Relaxed structures from a DFT study of an O vacancy near the interface of amorphous HfO2 on amorphous InGaZnO4

They can include metastable forms and reference structures, such as a clean host or a free molecule. Learned potentials proposed many of the starting structures, and made any amorphous part.

A reaction's end (Ga20HHf40In20O159Zn20, charge +1), relaxed in HSE06:
260
Lattice="11 0 0 0 11 0 0 0 26.3517" pbc="T T T"
O 7.875 1.068 0.058
O 6.051 8.43 0.109
In 1.711 9.342 0.241
O 4.357 5.741 0.43
O 5.176 0.107 0.478
Ga 0.878 4.349 0.728
O 3.425 8.303 0.664
In 9.531 2.167 0.889
O 10.405 5.63 0.891
Zn 5.231 2.042 1.001
O 0.195 7.998 1.127
O 7.669 9.799 1.52
Zn 6.981 7.511 1.584
O 7.194 5.444 1.67
In 4.84 9.585 1.813
In 1.894 1.059 1.923
In 9.709 9.559 1.873
O 0.75 10.318 1.865
O 0.793 2.869 2.007
O 1.849 5.39 1.99
Zn 7.271 0.609 2.069
O 3.658 2.172 2.215
Ga 9.006 5.532 2.225
In 3.628 6.631 2.183
O 8.784 7.467 2.317
O 6.611 2.442 2.37
Ga 0.65 6.789 2.466
O 9.25 3.693 2.625
O 9.247 0.919 2.67
O 5.347 7.765 2.766
O 3.217 10.464 2.829
Zn 2.962 3.803 2.911
Zn 6.182 4.242 2.866
O 1.986 7.844 3.127
O 5.871 10.858 3.408
O 4.517 4.933 3.477
O 10.47 5.949 3.64
Ga 1.65 9.635 3.575
Zn 4.256 0.951 3.711
Zn 8.164 2.476 3.819
In 0.119 3.876 3.79
O 10.294 9.318 3.935
O 1.234 0.62 4.103
O 7.659 5.993 4.502
In 9.109 7.617 4.514
In 10.207 0.394 4.598
O 2.01 4.031 4.602
In 5.79 7.168 4.711
Ga 6.853 10.376 4.857
O 3.691 6.867 4.994
O 7.268 8.637 4.996
O 6.817 3.254 5.059
O 10.23 2.659 5.187
O 8.202 0.646 5.256
O 3.769 1.708 5.413
O 2.084 9.461 5.442
In 3.639 4.863 5.561
Ga 7.275 4.824 5.864
In 2.038 0.631 6.082
Zn 5.474 2.148 6.061
Ga 3.023 8.061 6.166
O 5.654 5.616 6.309
O 6.016 0.093 6.352
O 9.928 7.531 6.454
O 10.986 10.774 6.513
Zn 0.387 8.83 6.738
O 4.754 8.516 6.772
Ga 10.648 3.081 6.928
Ga 7.783 0.977 7.094
O 0.103 4.792 7.399
O 8.358 4.913 7.354
O 1.824 7.492 7.421
Ga 4.907 10.182 7.506
O 1.013 1.947 7.607
O 3.293 4.533 7.595
Ga 9.785 6.111 7.565
O 6.495 2.233 7.73
Zn 5.62 7.004 7.699
O 3.178 10.8 7.736
O 9.227 2.177 7.76
Zn 1.751 5.664 8.084
O 8.51 10.639 8.136
In 10.437 0.444 8.463
O 7.249 7.292 8.678
In 7.785 3.503 8.883
O 0.63 9.619 8.88
Zn 2.155 2.348 9.05
O 5.799 10.428 9.069
Ga 4.254 4.592 9.248
O 4.575 6.499 9.251
O 10.339 6.694 9.296
In 7.611 9.199 9.26
Ga 2.409 10.078 9.266
Zn 5.581 1.423 9.462
O 3.986 2.729 9.572
O 6.125 4.492 9.996
Ga 10.951 8.341 10.039
O 3.651 8.983 10.042
O 2.482 5.486 10.113
O 2.117 0.546 10.304
O 7.281 2.007 10.316
O 9.251 3.997 10.274
O 10.146 1.004 10.495
In 6.37 6.606 10.532
Ga 3.228 7.207 10.533
O 9.321 9.003 10.572
Ga 9.694 5.707 10.736
O 1.424 2.963 10.812
O 1.427 7.917 11.082
O 6.531 8.774 11.072
Ga 4.989 9.873 11.107
O 5.043 0.713 11.277
In 8.305 0.678 11.484
O 8.215 6.366 11.549
In 3.383 1.869 11.565
In 10.478 2.925 11.554
Zn 0.748 0.306 11.667
Ga 1.853 4.575 11.656
Zn 6.686 3.247 11.777
O 0.034 5.133 11.862
O 4.583 6.757 11.879
O 3.543 3.926 12.179
In 8.621 8.364 12.496
O 0.165 9.804 12.631
O 4.362 9.476 12.814
Ga 4.522 5.253 12.905
O 7.532 1.951 12.993
Ga 1.024 8.213 12.963
O 8.201 10.379 13.019
O 10.683 1.546 13.083
O 2.483 0.951 13.204
O 6.206 4.516 13.163
O 10.388 7.322 13.309
O 2.015 6.552 13.397
Zn 5.579 8.245 13.528
O 1.165 3.826 13.553
Zn 7.863 5.698 13.678
H 9.299 4.66 13.775
O 7.261 7.522 13.771
Zn 10.091 10.697 13.933
Hf 0.252 5.597 14.076
Zn 3.249 10.294 14.106
Hf 1.302 2.037 14.45
Hf 7.277 0.973 14.72
O 4.268 5.489 14.733
O 1.851 8.762 14.662
O 5.527 2.247 15.177
Hf 2.975 7.096 15.266
O 4.706 8.156 15.336
O 0.532 0.247 15.45
Hf 5.683 4.222 15.424
O 8.821 10.863 15.445
O 7.41 5.104 15.593
O 5.92 10.787 15.743
O 8.326 2.353 15.759
O 2.745 2.509 15.839
O 1.623 5.62 15.802
O 10.167 5.847 15.8
O 10.978 2.751 15.903
O 3.187 10.704 16.002
Hf 9.125 4.189 16.298
Hf 9.912 1.1 16.574
Hf 4.414 1.195 16.569
Hf 1.284 9.713 16.692
Hf 5.81 8.997 16.806
O 7.478 7.991 16.96
O 2.354 7.835 17.107
O 10.744 8.193 17.082
O 5.439 4.361 17.364
Hf 0.545 6.357 17.403
Hf 1.717 3.317 17.472
O 10.848 4.304 17.665
O 10.465 10.568 17.8
O 5.805 1.477 18.033
O 8.283 4.617 18.009
O 5.056 7.409 17.956
Hf 9.019 8.733 18.142
O 3.441 2.299 18.25
Hf 6.705 6.12 18.228
O 9.314 1.962 18.304
O 2.215 10.26 18.332
O 2.062 5.142 18.521
O 5.04 9.945 18.49
O 7.924 10.381 18.534
O 1.004 1.964 18.664
Hf 3.503 8.505 19.034
Hf 5.192 3.212 19.155
O 8.114 7.187 19.24
O 10.569 6.128 19.312
Hf 9.831 3.739 19.352
Hf 9.67 0.377 19.649
Hf 6.29 0.258 19.737
Hf 2.527 0.828 19.698
O 1.645 7.777 19.691
O 5.819 5.301 19.761
O 9.971 9.015 19.954
O 6.807 2.499 20.167
O 4.528 1.271 20.358
Hf 1.362 5.774 20.354
O 0.524 0.167 20.617
O 8.634 4.746 20.568
O 2.974 9.925 20.608
O 0.412 4.031 20.729
O 4.234 7.604 20.672
O 9.713 2.16 20.76
O 4.159 3.824 20.799
O 8.088 0.164 20.899
Hf 9.244 6.658 20.941
Hf 0.776 9.123 21.051
O 2.257 1.999 21.382
O 5.972 9.925 21.428
Hf 4.646 5.724 21.622
O 0.147 7.033 21.736
Hf 7.47 3.553 21.751
Hf 0.376 2.224 21.89
O 7.913 7.831 21.87
O 2.52 5.924 21.974
Hf 4.104 2.33 22.325
O 6.495 5.222 22.311
Hf 4.174 9.226 22.258
Hf 7.887 9.783 22.386
O 2.071 8.684 22.599
O 10.065 9.567 22.565
O 4.024 0.227 22.841
O 6.132 2.42 22.887
O 8.946 5.66 22.873
O 5.078 7.398 23.093
O 8.673 2.921 23.245
O 4.131 4.29 23.216
Hf 1.525 6.96 23.447
O 0.604 0.818 23.462
O 0.378 3.388 23.532
Hf 7.243 6.742 23.573
O 8.501 0.125 24.005
O 7.243 8.779 24.109
O 3.242 2.113 24.295
Hf 9.684 4.422 24.345
Hf 10.385 10.422 24.375
O 3.955 9.276 24.501
O 6.109 0.318 24.581
Hf 7.297 2 24.581
O 0.086 6.029 24.59
O 2.952 6.353 24.69
Hf 4.114 0.246 24.871
O 5.883 5.864 24.895
O 0.611 8.641 24.893
Hf 1.192 2.068 25.014
Hf 3.992 4.372 25.181
O 8.488 6.36 25.268
Hf 4.57 7.44 25.321
O 8.239 3.604 25.604
O 5.555 3.091 25.735
Hf 7.276 10.036 25.786
O 10.779 0.814 25.919
O 10.737 3.352 25.946
Hf 10.157 7.285 25.863
O 9.297 9.253 25.883
O 2.252 3.702 26.004
O 2.369 0.395 26.124
Zn 6.865 4.839 26.224

A reaction's end (Ga20HHf40In20O159Zn20, charge +1), relaxed in HSE06:
260
Lattice="11 0 0 0 11 0 0 0 26.3517" pbc="T T T"
O 7.925 1.098 0.043
O 6.083 8.424 0.114
In 1.739 9.327 0.267
O 4.383 5.734 0.447
O 5.219 0.088 0.468
Ga 0.859 4.336 0.719
O 3.458 8.294 0.671
In 9.602 2.115 0.938
O 10.389 5.604 0.879
Zn 5.26 2.03 1.015
O 0.213 7.976 1.133
O 7.685 9.811 1.511
Zn 6.989 7.476 1.589
O 7.201 5.411 1.696
In 4.87 9.574 1.824
In 1.904 1.039 1.932
In 9.716 9.542 1.887
O 0.758 10.3 1.86
O 0.757 2.828 1.976
O 1.853 5.368 1.971
Zn 7.3 0.605 2.09
O 3.664 2.15 2.2
Ga 9.013 5.505 2.232
In 3.652 6.611 2.221
O 8.795 7.45 2.303
O 6.633 2.41 2.387
Ga 0.667 6.766 2.469
O 9.252 3.658 2.64
O 9.287 0.851 2.667
O 5.377 7.752 2.773
O 3.225 10.446 2.814
Zn 2.971 3.784 2.883
Zn 6.228 4.205 2.948
O 2.002 7.827 3.109
O 5.873 10.837 3.404
O 4.521 4.888 3.456
O 10.476 5.923 3.627
Ga 1.655 9.617 3.57
Zn 4.262 0.933 3.71
In 0.121 3.844 3.793
Zn 8.187 2.455 3.883
O 10.322 9.278 3.93
O 1.237 0.604 4.096
O 7.682 5.982 4.534
In 9.131 7.59 4.525
In 10.21 0.354 4.602
O 2.011 4.017 4.565
In 5.821 7.188 4.737
O 3.712 6.848 4.918
Ga 6.851 10.375 4.863
O 6.783 3.286 5.034
O 7.306 8.647 4.978
O 8.186 0.67 5.234
O 10.209 2.627 5.177
O 3.766 1.691 5.399
O 2.099 9.437 5.414
In 3.657 4.848 5.519
Ga 7.271 4.819 5.905
In 2.049 0.596 6.08
Zn 5.447 2.159 6.083
Ga 3.031 8.023 6.107
O 5.991 0.08 6.346
O 5.654 5.632 6.299
O 9.928 7.474 6.467
O 10.981 10.704 6.479
O 4.769 8.48 6.715
Zn 0.404 8.758 6.755
Ga 10.648 3.019 6.93
Ga 7.748 0.969 7.092
O 1.842 7.402 7.337
O 0.082 4.734 7.396
O 8.334 4.88 7.409
O 3.321 4.491 7.526
Ga 4.885 10.14 7.489
O 1.018 1.89 7.562
Ga 9.775 6.061 7.586
O 6.497 2.247 7.713
Zn 5.565 6.977 7.719
O 3.143 10.7 7.713
O 9.215 2.139 7.76
Zn 1.756 5.584 8.028
O 8.453 10.559 8.041
In 10.398 0.328 8.398
O 7.178 7.296 8.709
O 0.604 9.476 8.81
In 7.85 3.446 8.952
Zn 2.075 2.197 9.104
O 5.752 10.398 9.066
Ga 4.207 4.533 9.217
O 4.512 6.437 9.245
O 10.247 6.602 9.336
In 7.572 9.201 9.284
Ga 2.364 9.976 9.266
Zn 5.508 1.382 9.438
O 3.947 2.683 9.534
O 6.081 4.473 9.998
O 2.393 5.399 10.031
Ga 10.898 8.262 10.032
O 3.647 8.903 10.017
O 2.153 0.456 10.268
O 10.091 0.819 10.342
O 7.173 1.949 10.284
In 6.31 6.585 10.529
Ga 3.154 7.133 10.515
O 9.017 3.904 10.643
O 9.291 8.962 10.584
Ga 9.642 5.592 10.801
O 1.368 2.712 10.89
O 1.405 7.944 11.063
O 6.494 8.764 11.117
Ga 4.924 9.849 11.102
O 5.011 0.683 11.304
In 8.395 0.782 11.407
Zn 0.61 0.775 11.532
In 3.359 1.855 11.55
Ga 1.636 4.39 11.494
Zn 6.607 3.312 11.648
O 8.17 6.39 11.607
O 0.128 5.413 11.874
O 4.52 6.74 11.864
O 3.381 3.943 12.134
In 8.541 8.432 12.485
O 0.372 10.098 12.593
O 4.278 9.457 12.819
Ga 4.334 5.249 12.894
Ga 1.049 8.441 12.914
O 7.65 2.102 12.951
In 9.419 3.437 13.03
O 8.154 10.507 12.997
O 6.041 4.5 13.123
O 10.596 1.673 13.224
O 2.581 1.097 13.324
O 10.4 7.575 13.345
O 2.068 6.787 13.433
Zn 7.639 5.717 13.517
Zn 5.547 8.272 13.507
O 1.144 3.979 13.663
O 7.244 7.585 13.835
Zn 10.156 10.76 13.872
Hf 0.363 5.819 13.977
Zn 3.233 10.397 14.094
Hf 1.312 2.152 14.434
Hf 7.327 0.921 14.649
O 4.195 5.529 14.744
O 1.85 8.9 14.742
O 5.561 2.273 15.142
Hf 2.994 7.22 15.27
Hf 5.648 4.246 15.382
O 7.443 5.012 15.434
H 9.27 6.705 15.435
O 4.755 8.21 15.363
O 8.882 10.851 15.403
O 0.597 0.341 15.52
O 9.909 5.992 15.566
O 8.378 2.334 15.688
O 5.993 10.827 15.741
O 1.484 5.903 15.836
O 2.757 2.615 15.873
O -0.001 2.8 15.979
O 3.255 10.76 16.033
Hf 9.139 4.165 16.296
Hf 9.94 1.115 16.549
Hf 4.43 1.276 16.556
Hf 1.341 9.81 16.683
Hf 5.869 9.043 16.809
O 7.562 8.066 16.93
O 10.792 8.24 17.13
O 2.471 7.939 17.164
O 5.474 4.383 17.35
Hf 1.7 3.381 17.488
O 10.888 4.534 17.561
Hf 0.794 6.569 17.667
O 10.455 10.63 17.854
O 5.791 1.504 18.043
O 8.29 4.688 17.952
O 5.124 7.45 17.974
O 9.348 2.116 18.235
Hf 9.051 8.789 18.177
O 3.426 2.325 18.265
Hf 6.697 6.142 18.282
O 2.235 10.344 18.35
O 5.094 9.959 18.522
O 2.143 5.149 18.601
O 7.962 10.455 18.568
O 0.976 2.097 18.744
Hf 3.547 8.562 19.05
Hf 5.176 3.24 19.163
O 8.118 7.221 19.236
Hf 9.909 3.897 19.328
O 10.615 6.085 19.389
Hf 9.639 0.55 19.618
O 1.628 7.719 19.587
Hf 2.523 0.887 19.716
Hf 6.291 0.294 19.763
O 5.81 5.304 19.784
O 9.995 8.84 19.997
O 6.799 2.514 20.159
O 4.516 1.294 20.37
O 8.629 4.814 20.519
Hf 1.43 5.763 20.482
O 0.451 0.195 20.607
O 2.951 9.942 20.613
O 9.681 2.295 20.728
O 4.223 7.618 20.677
O 4.135 3.843 20.815
O 0.448 4.062 20.783
O 8.122 0.21 20.921
Hf 9.279 6.731 20.946
Hf 0.749 9.152 21.074
O 2.242 1.999 21.431
O 5.988 9.955 21.433
Hf 7.544 3.553 21.723
Hf 4.682 5.73 21.666
O 0.211 7.035 21.77
Hf 0.35 2.245 21.912
O 7.915 7.858 21.878
O 2.577 5.962 22.066
Hf 4.123 2.346 22.346
O 6.537 5.212 22.315
Hf 4.174 9.238 22.274
Hf 7.889 9.805 22.393
O 2.079 8.718 22.598
O 10.115 9.556 22.558
O 4.045 0.234 22.847
O 6.175 2.44 22.865
O 8.982 5.674 22.851
O 5.101 7.402 23.088
O 8.747 2.901 23.213
O 4.168 4.294 23.239
O 0.598 0.828 23.458
O 0.418 3.403 23.542
Hf 1.54 7.015 23.517
Hf 7.265 6.747 23.579
O 8.534 0.128 23.994
O 7.254 8.798 24.11
O 3.261 2.114 24.305
Hf 9.694 4.44 24.34
Hf 10.404 10.419 24.388
O 3.981 9.276 24.496
O 6.137 0.34 24.576
Hf 7.34 2.013 24.563
O 0.105 6.035 24.61
O 2.966 6.368 24.729
Hf 4.14 0.249 24.883
O 5.901 5.88 24.902
O 0.642 8.633 24.904
Hf 1.208 2.062 25.015
Hf 3.992 4.377 25.208
O 8.505 6.383 25.248
Hf 4.6 7.445 25.343
O 8.194 3.667 25.513
O 5.547 3.097 25.758
Hf 7.289 10.052 25.795
O 10.823 0.784 25.923
O 10.712 3.325 25.933
Hf 10.162 7.284 25.88
O 9.317 9.254 25.879
O 2.241 3.702 26
O 2.399 0.38 26.123
Zn 6.82 4.817 26.258
